Relaxed crystal structures

Ni6O7 (P1), relaxed in HSE06:
{"group": "P1", "cell": {"a": 4.996, "b": 5.076, "c": 5.095, "alpha": 98.68, "beta": 98.69, "gamma": 100.68}, "sites": [["Ni", "1a", 0, 0, 0], ["Ni", "1a", 0.1335, 0.2736, 0.5728], ["Ni", "1a", 0.2931, 0.5834, 0.1725], ["Ni", "1a", 0.4359, 0.8594, 0.7156], ["Ni", "1a", 0.5794, 0.1557, 0.3004], ["Ni", "1a", 0.7188, 0.4429, 0.8602], ["O", "1a", 0.1025, 0.6828, 0.8334], ["O", "1a", 0.2498, 0.9337, 0.3965], ["O", "1a", 0.3361, 0.2127, 0.9459], ["O", "1a", 0.4814, 0.4931, 0.517], ["O", "1a", 0.6458, 0.8038, 0.032], ["O", "1a", 0.7698, 0.0908, 0.6677], ["O", "1a", 0.9368, 0.3129, 0.196]]}
